Relaxed structures from a DFT study of these cases:
- N on O's site with added H near the interface of amorphous SiO2 on amorphous InGaZnO4 (model 2)
- N on O's site near the interface of amorphous SiO2 on amorphous InGaZnO4 (model 2)

They can include metastable forms and reference structures, such as a clean host or a free molecule. Learned potentials proposed many of the starting structures, and made any amorphous part.

A periodic cell (Ga20HIn20NO149Si35Zn20), relaxed in r2SCAN:
246
Lattice="11 0 0 0 11 0 0 0 26.7144" pbc="T T T"
O 6.987 1.456 0.144
In 8.393 5.792 0.086
In 10.994 9.039 0.07
O 3.522 9.062 0.15
Zn 9.026 1.165 0.23
O 7.248 3.956 0.527
Zn 10.722 3.526 0.611
O 6.702 6.916 0.739
O 6.798 9.495 0.906
Zn 5.902 0.189 0.994
O 9.743 10.552 0.991
Ga 2.544 10.528 1.105
Zn 2.662 7.569 1.238
O 9.729 7.816 1.297
Zn 2.352 2.556 1.717
O 3.954 6.245 1.684
O 4.229 0.054 1.793
O 9.537 2.415 1.785
O 1.44 9.182 1.812
O 1.016 4.079 2.011
O 9.071 5.332 2.09
O 1.623 0.855 2.155
In 8.485 9.234 2.267
Zn 10.561 0.731 2.444
Zn 10.698 6.561 2.357
In 7.887 3.439 2.579
In 5.716 6.662 2.589
O 1.482 6.837 2.935
O 3.534 3.332 2.952
In 2.832 5.246 3.182
O 6.595 1.997 3.348
O 7.463 7.642 3.454
Ga 4.559 10.262 3.459
O 8.93 10.822 3.538
O 6.744 5.067 3.637
Ga 1.621 8.591 3.636
O 3.527 8.756 3.704
In 0.051 3.611 3.787
Ga 8.483 5.985 3.834
O 6.359 10.189 3.754
Zn 4.811 2.396 4.009
O 0.155 1.64 4.244
Zn 1.912 0.832 4.26
Ga 7.352 0.671 4.428
O 9.137 4.071 4.397
O 4.431 6.259 4.41
O 10.059 6.739 4.422
O 3.854 0.628 4.483
O 0.909 10.015 4.613
Zn 10.079 0.097 5.145
O 1.533 4.641 5.068
Zn 6.877 8.682 5.112
Ga 5.721 5.142 5.325
Ga 3.71 7.716 5.448
O 1.782 7.777 5.539
O 8.625 1.348 5.643
O 4.557 3.644 5.585
O 5.023 9.011 5.962
Ga 2.756 3.616 6.121
In 0.236 6.331 6.116
O 6.644 6.732 6.121
O 8.298 9.57 6.099
O 6.17 0.963 6.218
O 2.354 1.798 6.27
In 9.028 3.249 6.407
O 7.032 4.223 6.4
In 4.295 0.074 6.5
Ga 1.078 9.477 6.457
O 10.972 10.967 6.925
O 3.969 6.668 7.019
O 9.543 5.306 7.115
O 2.681 9.883 7.249
Zn 7.854 0.385 7.281
Zn 6.143 2.683 7.252
Ga 7.727 5.791 7.318
Ga 0.882 1.479 7.401
O 10.882 3.016 7.411
O 10.857 8.314 7.436
Zn 5.56 7.742 7.483
Ga 9.039 8.836 7.575
O 2.789 4.11 7.883
O 8.034 2.268 8.119
O 1.057 6.093 8.172
Ga 2.96 5.949 8.348
O 8.2 7.397 8.36
O 4.419 0.607 8.572
Zn 0.015 4.49 8.671
Zn 3.332 2.499 8.847
O 8.36 10.121 8.783
O 5.388 3.056 8.983
O 1.661 1.423 9.072
O 7.18 5.24 9.062
O 5.406 8.714 9.057
Ga 0.651 7.807 9.217
In 3.533 9.705 9.155
O 2.566 7.741 9.532
Ga 8.592 2.69 9.797
O 4.152 5.742 9.795
Ga 8.71 6.163 9.81
Ga 5.64 4.634 9.902
O 0.493 9.566 10.017
Zn 9.823 10.563 10.014
O 9.483 4.374 10.134
O 9.951 1.499 10.163
O 10.332 7.049 10.244
In 7.03 8.931 10.293
In 5.261 1.327 10.413
Ga 0.686 1.988 10.499
O 3.675 2.63 10.83
O 1.038 3.814 10.795
O 3.493 10.591 11.041
O 7.336 2.139 11.074
Ga 3.71 7.078 11.106
O 7.883 7.107 11.182
O 6.09 10.61 11.302
O 8.727 9.723 11.52
Ga 2.732 3.917 11.632
O 5.877 4.731 11.735
In 1.568 10.114 11.715
Zn 10.566 4.66 11.886
O 5.309 7.852 11.858
O 0.914 1.097 12.076
O 2.977 5.689 12.218
In 9.656 7.926 12.252
O 2.714 8.267 12.251
In 7.635 0.395 12.414
Zn 6.903 3.372 12.64
In 4.404 9.641 12.736
In 6.693 6.389 12.767
O 10.79 6.274 12.863
Zn 1.481 7.037 13.109
O 0.298 9.053 13.267
O 2.577 3.421 13.405
O 6.167 1.818 13.455
O 10.313 3.422 13.534
O 8.074 4.707 13.468
O 8.976 0.742 13.834
O 8.179 7.546 13.85
O 2.433 10.48 13.78
In 0.941 2.095 13.868
In 3.46 5.072 14.245
O 5.589 10.463 14.19
O 5.271 6.205 14.397
Si 9.178 4.091 14.533
Si 1.125 9.845 14.457
Si 5.609 0.984 14.739
O 0.158 0.061 14.972
O 2.133 6.475 15.078
Si 9.515 10.993 15.126
O 4.156 1.535 15.223
H 10.791 5.525 15.303
O 8.944 9.509 15.317
O 8.278 3.079 15.437
Si 8.156 8.11 15.368
O 3.999 8.215 15.584
O 1.637 2.47 15.71
N 9.984 5.054 15.704
Si 5.285 7.231 15.688
O 1.409 8.896 15.727
O 6.578 8.155 15.773
O 6.606 1.156 16.021
Si 2.497 7.753 16.037
Si 3.16 2.413 16.122
O 3.875 3.986 16.141
O 9.197 0.817 16.47
Si 7.983 1.879 16.475
O 8.831 7.281 16.563
O 5.084 6.226 16.944
Si 9.408 5.866 17.096
Si 4.648 4.746 17.415
O 2.524 7.523 17.622
O 3.162 1.963 17.661
O 5.916 3.896 17.852
O 8.243 5.051 17.867
O 7.96 2.415 17.998
O 10.533 6.231 18.206
O 0.746 0.801 18.412
Si 7.402 3.834 18.504
O 3.631 4.835 18.64
Si 2.019 1.789 18.785
Si 2.578 7.932 19.19
O 1.402 3.204 19.264
O 9.871 9.791 19.277
O 2.991 9.471 19.444
Si 10.857 0.072 19.573
Si 10.86 6.576 19.756
O 1.146 7.548 19.808
O 2.898 1.096 19.962
O 3.667 7.056 19.982
O 7.376 3.883 20.115
Si 3.805 5.465 20.133
O 9.929 1.159 20.361
O 0.133 5.164 20.527
O 9.708 7.455 20.499
Si 2.566 10.619 20.52
Si 9.3 9.017 20.633
O 0.968 10.527 20.633
Si 1.269 4.009 20.664
O 5.268 5.251 20.708
O 2.666 4.76 21.026
O 7.707 9.078 20.985
Si 6.5 4.457 21.357
Si 9.397 0.623 21.807
O 1.006 2.881 21.793
O 7.775 0.568 21.912
O 9.831 10.014 21.858
O 3.206 10.489 21.968
O 5.868 3.258 22.236
O 7.349 5.478 22.245
Si 7.248 10.04 22.241
O 5.658 9.895 22.333
O 10.041 1.556 22.951
Si 4.401 10.627 23.023
Si 0.472 2.289 23.189
O 4.867 1.126 23.383
O 9.623 5.005 23.404
O 8.8 7.421 23.369
Si 8.257 5.89 23.517
Si 5.309 2.652 23.607
O 7.851 9.758 23.729
O 1.388 1.232 24.03
O 3.957 3.392 24.178
O 0.487 3.506 24.236
O 0.939 6.032 24.282
Si 8.87 8.677 24.391
O 3.882 9.934 24.376
Si 10.78 4.917 24.503
O 6.465 2.836 24.741
O 3.217 7.368 24.805
O 10.313 9.171 24.844
O 7.55 5.641 24.918
Si 2.057 6.395 25.395
Si 3.999 8.678 25.375
O 5.583 8.345 25.451
Si 1.212 1.281 25.658
Si 3.467 3.543 25.712
O 8.16 8.188 25.796
O 2.755 4.978 25.913
O 10.232 4.928 26.051
O 10.791 1.846 26.194
O 2.387 2.379 26.25
O 1.538 10.822 26.263
Si 6.374 2.918 26.364
Si 6.735 8.265 26.55
O 1.302 7.164 26.599
O 4.768 3.193 26.66

A periodic cell (Ga20HIn20NO149Si35Zn20, charge +3, net moment 1 μB), relaxed in r2SCAN:
246
Lattice="11 0 0 0 11 0 0 0 26.7144" pbc="T T T"
In 0.001 9.044 0.046
In 8.403 5.817 0.084
Zn 9.02 1.193 0.213
O 6.991 1.486 0.16
O 3.509 9.043 0.151
O 7.236 3.98 0.538
Zn 10.744 3.535 0.561
O 6.71 6.931 0.761
Zn 5.866 0.19 0.895
O 6.751 9.494 0.908
O 9.726 10.573 1.017
Ga 2.548 10.507 1.087
Zn 2.655 7.547 1.208
O 9.725 7.83 1.272
Zn 2.363 2.537 1.68
O 3.938 6.225 1.701
O 4.231 0.048 1.78
O 9.585 2.433 1.818
O 1.439 9.173 1.815
O 1.046 4.08 1.972
O 9.093 5.346 2.082
O 1.62 0.838 2.161
In 8.439 9.201 2.238
Zn 10.709 6.583 2.322
Zn 10.563 0.7 2.449
In 7.888 3.448 2.541
In 5.706 6.654 2.583
O 1.471 6.832 2.97
O 3.435 3.264 3.066
In 2.805 5.221 3.156
O 6.614 2.009 3.35
Ga 4.588 10.237 3.426
O 7.453 7.637 3.459
O 8.979 10.789 3.51
O 6.753 5.069 3.631
Ga 1.641 8.593 3.62
In 0.019 3.538 3.68
O 3.546 8.738 3.727
Ga 8.495 5.991 3.803
O 6.388 10.167 3.777
Zn 4.827 2.368 3.986
Zn 1.933 0.814 4.247
O 0.141 1.58 4.226
Ga 7.348 0.669 4.4
O 9.147 4.059 4.359
O 4.43 6.221 4.445
O 10.041 6.786 4.407
O 3.883 0.594 4.466
O 0.934 9.982 4.649
O 1.51 4.605 5.044
Zn 6.918 8.661 5.134
Zn 10.079 10.986 5.154
Ga 5.758 5.134 5.311
Ga 3.731 7.686 5.458
O 8.642 1.275 5.617
O 4.612 3.603 5.621
O 1.801 7.752 5.589
Ga 2.767 3.554 6.023
In 0.286 6.281 5.997
O 5.042 8.98 5.984
O 8.382 9.548 6.106
O 6.183 0.964 6.202
O 2.342 1.748 6.218
O 6.67 6.757 6.151
In 9.016 3.2 6.321
O 7.087 4.254 6.391
In 4.33 0.039 6.467
Ga 1.141 9.437 6.493
O 10.966 10.905 6.928
O 9.626 5.263 6.999
O 3.947 6.67 7.094
Zn 6.097 2.727 7.176
Zn 7.826 0.377 7.262
Ga 7.825 5.823 7.269
O 2.719 9.913 7.29
Ga 0.88 1.428 7.359
O 10.842 2.926 7.353
Zn 5.559 7.717 7.502
O 10.973 8.363 7.619
Ga 9.162 8.893 7.6
O 2.726 4.019 7.808
O 7.993 2.263 8.085
Ga 2.943 5.792 8.311
O 1.081 6.094 8.302
O 8.505 7.338 8.324
Zn 10.959 4.487 8.435
O 4.479 0.672 8.556
Zn 3.311 2.432 8.781
O 8.347 10.13 8.793
O 5.387 3.197 8.922
O 1.655 1.324 9.039
O 7.098 5.437 9.019
O 5.415 8.74 9.045
In 3.596 9.793 9.178
Ga 0.646 7.743 9.336
Ga 8.603 2.737 9.727
Ga 5.594 4.774 9.844
Ga 8.668 6.2 9.819
O 2.474 7.993 9.797
O 3.96 5.721 9.893
O 9.473 4.441 9.958
O 9.993 1.61 10.108
Zn 9.707 10.738 10.08
In 5.382 1.517 10.316
In 6.972 9.127 10.288
O 0.046 9.329 10.441
Ga 0.748 2.006 10.464
O 10.494 6.81 10.593
O 3.663 2.611 10.75
O 1.159 3.805 10.771
O 7.372 2.229 11.058
O 7.929 7.328 11.09
O 3.426 10.577 11.092
Ga 3.584 7.177 11.215
O 5.99 10.762 11.298
Zn 10.85 5.036 11.401
Ga 2.874 4.01 11.551
O 8.569 9.976 11.586
O 5.894 4.877 11.674
In 1.564 9.996 11.707
O 5.271 7.946 11.857
O 0.872 1.005 11.99
In 9.672 8.263 12.082
O 2.83 5.759 12.289
Zn 6.997 3.546 12.545
O 2.721 8.317 12.531
In 7.471 0.513 12.56
In 6.733 6.544 12.672
In 4.45 9.755 12.768
O 8.312 4.852 13.142
O 2.914 3.365 13.3
O 10.806 5.715 13.306
Zn 1.433 7 13.411
O 0.298 8.837 13.432
O 6.161 2.119 13.481
O 10.377 3.168 13.535
H 9.77 2.384 13.629
In 1.522 1.815 13.729
O 8.313 7.704 13.699
O 2.296 10.647 13.806
O 8.953 0.925 13.889
Si 9.72 4.654 13.945
O 5.776 10.724 14.127
In 3.568 5.05 14.261
O 5.407 6.163 14.354
Si 1.096 9.814 14.531
Si 5.699 1.242 14.771
O 0.096 10.988 15.012
Si 9.483 0.124 15.183
O 2.281 6.47 15.163
O 4.207 1.55 15.31
Si 8.296 8.151 15.265
O 8.829 9.663 15.379
O 4.181 8.21 15.535
O 1.716 2.518 15.582
O 8.431 3.546 15.623
N 9.421 4.595 15.703
Si 5.42 7.163 15.671
O 6.762 8.015 15.763
O 1.599 8.921 15.755
O 6.749 1.576 15.981
Si 2.69 7.779 16.076
Si 3.181 2.45 16.186
O 3.893 4 16.197
O 9.176 7.17 16.204
O 9.266 1.057 16.479
Si 8.127 2.184 16.578
O 5.157 6.179 16.918
Si 9.264 5.792 17.056
Si 4.627 4.767 17.494
O 2.768 7.582 17.648
O 3.084 1.967 17.692
O 7.955 5.316 17.861
O 5.833 3.859 18.008
O 8.1 2.678 18.097
O 10.429 6.012 18.141
O 0.693 0.782 18.42
Si 7.331 4.004 18.611
O 3.568 4.952 18.662
Si 1.944 1.778 18.825
Si 2.549 7.958 19.215
O 1.332 3.206 19.258
O 9.806 9.782 19.253
O 1.021 7.576 19.534
O 2.965 9.485 19.503
Si 10.805 0.045 19.584
Si 10.797 6.538 19.662
O 2.826 1.106 20.002
O 7.399 4.056 20.203
Si 3.726 5.48 20.207
O 3.478 7.062 20.166
O 9.882 1.136 20.368
O 9.635 7.418 20.387
O 0.146 5.201 20.514
Si 9.233 8.982 20.599
O 0.911 10.496 20.643
Si 2.509 10.627 20.571
Si 1.22 3.989 20.675
O 5.215 5.303 20.72
O 7.643 9.034 20.965
O 2.646 4.66 21.068
Si 6.451 4.567 21.427
Si 9.343 0.581 21.805
O 0.9 2.861 21.783
O 9.768 9.964 21.835
O 7.72 0.537 21.88
O 3.129 10.528 22.029
Si 7.18 10.015 22.207
O 5.856 3.324 22.262
O 7.253 5.619 22.313
O 5.588 9.888 22.297
O 9.991 1.488 22.97
Si 4.372 10.647 23.03
Si 0.405 2.258 23.187
O 4.878 1.14 23.372
O 9.558 5.006 23.401
O 8.86 7.449 23.41
Si 8.235 5.949 23.548
Si 5.296 2.67 23.61
O 7.77 9.746 23.707
O 1.358 1.23 24.03
O 3.936 3.39 24.188
O 0.414 3.483 24.23
O 0.904 6.018 24.266
Si 8.835 8.734 24.393
O 3.892 9.964 24.409
Si 10.736 4.909 24.478
O 6.446 2.861 24.754
O 3.17 7.381 24.791
O 10.251 9.307 24.867
O 7.528 5.704 24.952
Si 2.021 6.389 25.373
Si 3.978 8.673 25.362
O 5.552 8.303 25.451
Si 1.196 1.272 25.65
Si 3.448 3.55 25.713
O 8.143 8.239 25.808
O 2.724 4.981 25.916
O 10.214 4.933 26.041
O 10.78 1.833 26.21
O 2.372 2.372 26.26
O 1.518 10.813 26.271
Si 6.356 2.945 26.369
Si 6.709 8.261 26.54
O 1.271 7.161 26.592
O 4.746 3.206 26.682

A periodic cell (Ga20HIn20NO149Si35Zn20, charge +2, net moment 2 μB), relaxed in r2SCAN:
246
Lattice="11 0 0 0 11 0 0 0 26.7144" pbc="T T T"
In 8.367 5.746 0.055
In 0.017 9.036 0.092
Zn 9.011 1.199 0.233
O 6.979 1.448 0.175
O 3.528 9.068 0.162
O 7.232 3.941 0.55
Zn 10.729 3.528 0.602
O 6.712 6.895 0.754
Zn 5.87 0.145 0.926
O 6.794 9.471 0.916
Ga 2.551 10.528 1.111
O 9.725 10.59 1.06
Zn 2.674 7.572 1.239
O 9.756 7.87 1.349
Zn 2.341 2.562 1.698
O 3.95 6.234 1.695
O 4.233 0.058 1.805
O 9.552 2.421 1.807
O 1.448 9.193 1.829
O 1.013 4.088 2.011
O 9.072 5.35 2.085
O 1.617 0.859 2.181
Zn 10.706 6.55 2.341
In 8.448 9.208 2.294
Zn 10.571 0.739 2.478
In 7.895 3.446 2.584
In 5.717 6.64 2.588
O 1.479 6.843 2.945
O 3.462 3.306 3.018
In 2.818 5.249 3.18
O 6.599 2.033 3.396
O 7.454 7.64 3.473
Ga 4.587 10.255 3.459
O 9.013 10.83 3.526
Ga 1.617 8.592 3.641
O 6.758 5.07 3.651
O 3.531 8.764 3.723
In 0.058 3.598 3.781
Ga 8.495 5.988 3.833
O 6.404 10.2 3.765
Zn 4.799 2.405 4.005
O 0.136 1.612 4.239
Zn 1.924 0.837 4.29
O 9.149 4.057 4.401
O 4.442 6.248 4.42
O 10.059 6.736 4.441
O 3.878 0.616 4.493
Ga 7.293 0.71 4.486
O 0.888 10.007 4.635
O 1.522 4.644 5.076
Zn 6.899 8.665 5.136
Zn 10.055 10.998 5.19
Ga 5.739 5.145 5.332
Ga 3.718 7.712 5.441
O 4.581 3.631 5.619
O 1.787 7.774 5.551
O 8.648 1.298 5.652
O 5.045 9.006 5.961
O 8.396 9.546 6.047
Ga 2.76 3.617 6.101
In 0.244 6.318 6.121
O 6.196 0.958 6.222
O 2.326 1.801 6.228
O 6.66 6.742 6.156
In 9.034 3.245 6.399
O 7.055 4.235 6.402
In 4.318 0.052 6.496
Ga 1.099 9.449 6.473
O 10.975 10.953 6.928
O 3.956 6.668 7.022
O 9.565 5.29 7.133
Zn 6.113 2.716 7.229
Zn 7.85 0.408 7.325
Ga 7.758 5.799 7.334
O 2.692 9.895 7.251
Ga 0.884 1.475 7.391
O 10.867 2.994 7.421
Zn 5.544 7.725 7.491
O 10.89 8.316 7.488
Ga 9.077 8.843 7.576
O 2.763 4.104 7.868
O 8.016 2.284 8.108
O 1.046 6.094 8.216
Ga 2.945 5.938 8.341
O 8.293 7.391 8.391
O 4.428 0.626 8.55
Zn 0.022 4.472 8.667
Zn 3.327 2.508 8.832
O 8.348 10.124 8.76
O 5.384 3.078 8.972
O 5.406 8.727 9.041
O 1.667 1.407 9.06
O 7.181 5.274 9.072
In 3.54 9.725 9.154
Ga 0.648 7.792 9.272
O 2.564 7.774 9.546
Ga 8.568 2.692 9.795
O 4.123 5.738 9.797
Ga 8.73 6.165 9.844
Ga 5.634 4.658 9.883
Zn 9.786 10.599 10.022
O 9.949 1.522 10.13
O 0.415 9.537 10.082
O 9.459 4.372 10.168
In 7.009 8.943 10.292
In 5.246 1.353 10.399
O 10.403 6.98 10.405
Ga 0.69 1.991 10.476
O 3.658 2.658 10.811
O 1.024 3.825 10.78
O 3.475 10.636 11.025
O 7.316 2.138 11.073
Ga 3.7 7.098 11.091
O 7.899 7.133 11.19
O 6.056 10.624 11.283
O 8.682 9.764 11.516
Ga 2.728 3.957 11.612
O 5.869 4.761 11.716
In 1.563 10.139 11.707
O 5.314 7.873 11.823
Zn 10.533 4.548 11.891
O 0.873 1.105 12.061
O 2.936 5.73 12.221
In 9.643 8.006 12.235
O 2.734 8.317 12.236
In 7.557 0.397 12.458
Zn 6.853 3.384 12.611
In 4.407 9.672 12.707
In 6.67 6.412 12.75
O 10.815 6.212 12.996
Zn 1.573 7.103 13.178
O 0.309 8.979 13.28
O 2.57 3.435 13.374
O 6.135 1.861 13.469
O 8.051 4.668 13.493
O 10.315 3.39 13.562
O 8.233 7.491 13.822
O 2.379 10.518 13.763
O 8.895 0.677 13.887
In 0.995 2.054 13.871
H 10.595 5.99 13.94
O 5.601 10.498 14.148
In 3.457 5.053 14.263
O 5.251 6.224 14.362
Si 9.137 4.026 14.533
Si 1.103 9.842 14.464
Si 5.578 1.008 14.744
O 0.121 0.053 14.953
O 2.157 6.507 15.06
O 4.114 1.529 15.212
Si 9.485 10.935 15.157
Si 8.152 8.062 15.341
O 9.025 9.405 15.326
O 8.379 2.996 15.509
N 9.928 5.212 15.551
O 3.998 8.251 15.567
O 1.638 2.531 15.705
Si 5.274 7.255 15.655
O 6.569 8.187 15.672
O 1.411 8.91 15.733
O 6.566 1.17 16.027
Si 2.508 7.774 16.05
Si 3.158 2.428 16.143
O 3.911 3.985 16.144
O 9.135 0.695 16.525
Si 7.966 1.805 16.532
O 8.704 7.142 16.533
O 5.092 6.252 16.909
Si 9.449 5.833 17.112
Si 4.696 4.766 17.411
O 2.546 7.533 17.624
O 3.155 1.956 17.666
O 6.005 3.963 17.809
O 7.924 2.334 18.048
O 8.423 4.923 17.954
O 10.596 6.28 18.151
O 0.742 0.801 18.414
Si 7.444 3.787 18.544
O 3.683 4.827 18.636
Si 2.016 1.783 18.8
Si 2.6 7.941 19.199
O 1.404 3.205 19.259
O 9.864 9.792 19.277
O 3.013 9.478 19.452
Si 10.856 0.067 19.578
Si 10.882 6.59 19.736
O 1.165 7.559 19.809
O 2.896 1.098 19.977
O 3.689 7.055 19.972
O 7.365 3.843 20.145
Si 3.823 5.464 20.134
O 9.933 1.154 20.372
O 0.133 5.168 20.488
O 9.71 7.45 20.465
Si 2.568 10.617 20.531
Si 9.3 9.011 20.632
O 0.971 10.514 20.629
Si 1.27 4.016 20.656
O 5.278 5.251 20.722
O 2.667 4.768 21.01
O 7.709 9.062 20.996
Si 6.504 4.459 21.378
Si 9.402 0.612 21.817
O 1.002 2.903 21.8
O 7.781 0.555 21.931
O 9.835 10.001 21.864
O 3.195 10.488 21.985
O 7.372 5.498 22.227
Si 7.245 10.029 22.246
O 5.872 3.278 22.276
O 5.654 9.894 22.337
O 10.051 1.546 22.96
Si 4.399 10.626 23.028
Si 0.476 2.289 23.19
O 4.861 1.125 23.394
O 9.624 4.981 23.407
O 8.858 7.409 23.402
Si 8.272 5.888 23.508
Si 5.298 2.65 23.626
O 7.833 9.73 23.741
O 1.39 1.23 24.042
O 3.945 3.385 24.203
O 0.493 3.495 24.258
O 0.929 6.032 24.3
Si 8.868 8.676 24.409
O 3.891 9.935 24.392
Si 10.78 4.905 24.504
O 6.447 2.823 24.773
O 3.208 7.365 24.83
O 7.533 5.632 24.896
O 10.284 9.233 24.9
Si 2.047 6.39 25.411
Si 4 8.675 25.381
O 5.58 8.326 25.467
Si 1.197 1.276 25.661
Si 3.453 3.54 25.73
O 8.169 8.16 25.816
O 2.738 4.973 25.942
O 10.223 4.922 26.056
O 10.774 1.835 26.21
O 2.368 2.373 26.278
O 1.516 10.82 26.291
Si 6.35 2.905 26.386
O 1.294 7.164 26.621
Si 6.738 8.238 26.554
O 4.746 3.183 26.695

A periodic cell (Ga20HIn20NO149Si35Zn20), relaxed in r2SCAN:
246
Lattice="11 0 0 0 11 0 0 0 26.7144" pbc="T T T"
In 8.402 5.775 0.086
In -0.001 9.033 0.072
Zn 9.038 1.156 0.232
O 6.997 1.443 0.154
O 3.526 9.056 0.153
O 7.259 3.943 0.536
Zn 10.735 3.514 0.613
O 6.72 6.904 0.752
O 6.804 9.479 0.916
Zn 5.904 0.171 0.986
O 9.752 10.546 1.003
Ga 2.55 10.524 1.104
Zn 2.669 7.565 1.241
O 9.741 7.812 1.309
Zn 2.364 2.556 1.715
O 3.963 6.247 1.703
O 4.237 0.043 1.799
O 9.547 2.409 1.793
O 1.447 9.179 1.816
O 1.023 4.075 2.018
O 9.075 5.328 2.101
O 1.633 0.855 2.158
In 8.493 9.226 2.276
Zn 10.569 0.726 2.449
Zn 10.705 6.55 2.363
In 7.896 3.433 2.587
In 5.729 6.657 2.601
O 1.486 6.834 2.946
O 3.536 3.33 2.965
In 2.838 5.245 3.196
O 6.601 1.999 3.365
O 7.469 7.638 3.474
Ga 4.56 10.259 3.469
Ga 1.616 8.589 3.642
O 8.931 10.814 3.551
O 6.752 5.065 3.659
O 3.52 8.758 3.725
In 0.056 3.604 3.792
Ga 8.492 5.978 3.847
O 6.358 10.182 3.773
Zn 4.816 2.398 4.021
Zn 1.915 0.822 4.259
O 0.161 1.632 4.253
Ga 7.355 0.666 4.436
O 9.142 4.059 4.407
O 4.442 6.26 4.43
O 10.065 6.73 4.441
O 3.854 0.629 4.489
O 0.908 10.007 4.628
O 1.533 4.636 5.081
Zn 6.877 8.678 5.131
Zn 10.084 0.092 5.154
Ga 5.73 5.144 5.348
Ga 3.702 7.716 5.459
O 4.56 3.643 5.604
O 1.771 7.769 5.56
O 8.625 1.336 5.659
O 5.018 9.008 5.977
Ga 2.755 3.612 6.131
In 0.23 6.322 6.143
O 8.298 9.555 6.128
O 6.165 0.962 6.229
O 6.652 6.737 6.17
O 2.36 1.792 6.293
In 9.025 3.241 6.417
O 7.035 4.229 6.426
In 4.287 0.078 6.507
Ga 1.077 9.462 6.478
O 10.97 10.953 6.938
O 3.947 6.666 7.033
O 9.547 5.287 7.128
Zn 7.841 0.378 7.293
Zn 6.133 2.684 7.26
O 2.679 9.886 7.263
Ga 0.88 1.465 7.415
O 10.875 2.997 7.428
Ga 7.74 5.79 7.359
Zn 5.539 7.734 7.495
O 10.868 8.311 7.493
Ga 9.053 8.843 7.606
O 2.758 4.115 7.893
O 8.022 2.265 8.129
O 1.028 6.09 8.228
Ga 2.935 5.952 8.363
O 8.289 7.375 8.417
O 4.414 0.61 8.58
Zn 0.026 4.458 8.695
O 8.342 10.12 8.805
Zn 3.316 2.503 8.851
O 5.366 3.068 8.985
O 1.651 1.416 9.092
O 7.168 5.264 9.099
O 5.402 8.702 9.068
In 3.536 9.706 9.164
Ga 0.633 7.791 9.289
O 2.553 7.755 9.546
Ga 8.568 2.683 9.811
O 4.122 5.739 9.81
Ga 5.62 4.641 9.911
Ga 8.724 6.159 9.869
Zn 9.788 10.585 10.049
O 0.432 9.545 10.078
O 9.942 1.512 10.177
O 9.464 4.371 10.16
In 7.011 8.934 10.318
In 5.238 1.338 10.422
O 10.399 6.979 10.434
Ga 0.68 1.991 10.519
O 3.648 2.643 10.834
O 1.011 3.828 10.809
O 3.481 10.602 11.045
O 7.302 2.131 11.071
Ga 3.697 7.079 11.117
O 7.89 7.123 11.215
O 6.061 10.611 11.304
O 8.692 9.743 11.547
Ga 2.714 3.933 11.643
O 5.826 4.737 11.744
In 1.562 10.131 11.725
Zn 10.508 4.594 11.921
O 5.302 7.851 11.864
O 0.911 1.107 12.098
O 2.923 5.71 12.235
O 2.704 8.282 12.241
In 9.623 7.978 12.305
In 7.576 0.397 12.455
Zn 6.881 3.373 12.629
In 4.396 9.643 12.742
In 6.687 6.375 12.786
O 10.769 6.227 13.087
Zn 1.525 7.077 13.191
O 0.303 8.998 13.294
O 2.554 3.431 13.412
O 8.067 4.698 13.389
O 6.132 1.837 13.456
O 10.253 3.389 13.5
O 8.974 0.76 13.811
O 2.421 10.46 13.779
In 0.899 2.127 13.891
O 8.191 7.532 13.871
H 10.504 5.971 14.081
O 5.612 10.477 14.171
In 3.455 5.062 14.267
O 5.251 6.222 14.393
Si 9.153 4.137 14.54
Si 1.116 9.842 14.474
Si 5.599 0.994 14.746
O 0.142 0.063 14.949
Si 9.497 0.012 15.11
O 2.17 6.515 15.069
O 4.138 1.518 15.22
O 8.919 9.531 15.27
O 8.258 3.077 15.403
Si 8.157 8.118 15.392
N 9.937 5.249 15.479
O 4 8.263 15.579
O 1.636 2.461 15.724
Si 5.27 7.256 15.681
O 6.569 8.168 15.751
O 1.405 8.915 15.755
O 6.596 1.169 16.022
Si 3.16 2.406 16.132
O 3.888 3.976 16.146
Si 2.508 7.779 16.053
O 9.188 0.831 16.454
Si 7.977 1.902 16.468
O 8.823 7.357 16.625
Si 9.482 5.892 16.949
O 5.039 6.254 16.93
Si 4.668 4.759 17.41
O 2.554 7.536 17.629
O 3.179 1.944 17.665
O 5.981 3.97 17.808
O 8.363 5.06 17.834
O 7.97 2.438 17.988
O 10.614 6.237 18.097
O 0.766 0.778 18.404
Si 7.471 3.894 18.468
O 3.663 4.808 18.647
Si 2.032 1.771 18.786
O 1.408 3.183 19.25
Si 2.585 7.923 19.203
O 9.879 9.786 19.251
O 3.011 9.458 19.47
Si 10.87 0.056 19.564
Si 10.861 6.563 19.66
O 1.145 7.54 19.795
O 2.907 1.086 19.97
O 3.67 7.037 19.987
O 7.398 3.937 20.084
Si 3.805 5.445 20.141
O 9.942 1.142 20.354
O 9.694 7.43 20.41
O 0.116 5.154 20.455
Si 2.574 10.611 20.533
Si 1.248 4.006 20.636
Si 9.3 8.989 20.591
O 0.976 10.516 20.634
O 5.253 5.229 20.747
O 2.644 4.752 21.014
O 7.708 9.053 20.962
Si 6.522 4.458 21.346
Si 9.408 0.591 21.792
O 0.976 2.89 21.78
O 9.832 9.978 21.829
O 7.786 0.542 21.897
O 3.208 10.495 21.986
O 5.929 3.237 22.232
O 7.356 5.484 22.246
Si 7.257 10.015 22.22
O 5.665 9.88 22.319
O 10.051 1.517 22.946
Si 4.42 10.621 23.022
Si 0.47 2.276 23.177
O 4.899 1.116 23.383
O 9.625 4.984 23.408
O 8.83 7.405 23.375
Si 8.267 5.881 23.517
Si 5.346 2.643 23.599
O 7.854 9.733 23.713
O 1.398 1.228 24.022
O 3.992 3.385 24.169
O 0.485 3.486 24.236
O 0.944 6.016 24.288
Si 8.88 8.668 24.388
O 3.912 9.932 24.384
Si 10.785 4.899 24.504
O 6.492 2.825 24.747
O 3.217 7.369 24.805
O 10.316 9.176 24.85
O 7.558 5.637 24.92
Si 2.065 6.385 25.395
Si 4.008 8.672 25.378
O 5.587 8.321 25.466
Si 1.224 1.277 25.649
Si 3.487 3.534 25.699
O 8.169 8.183 25.798
O 2.777 4.971 25.904
O 10.239 4.913 26.055
O 10.804 1.836 26.201
O 2.401 2.375 26.241
O 1.55 10.819 26.261
Si 6.388 2.905 26.367
O 1.311 7.149 26.605
Si 6.747 8.25 26.556
O 4.781 3.182 26.658
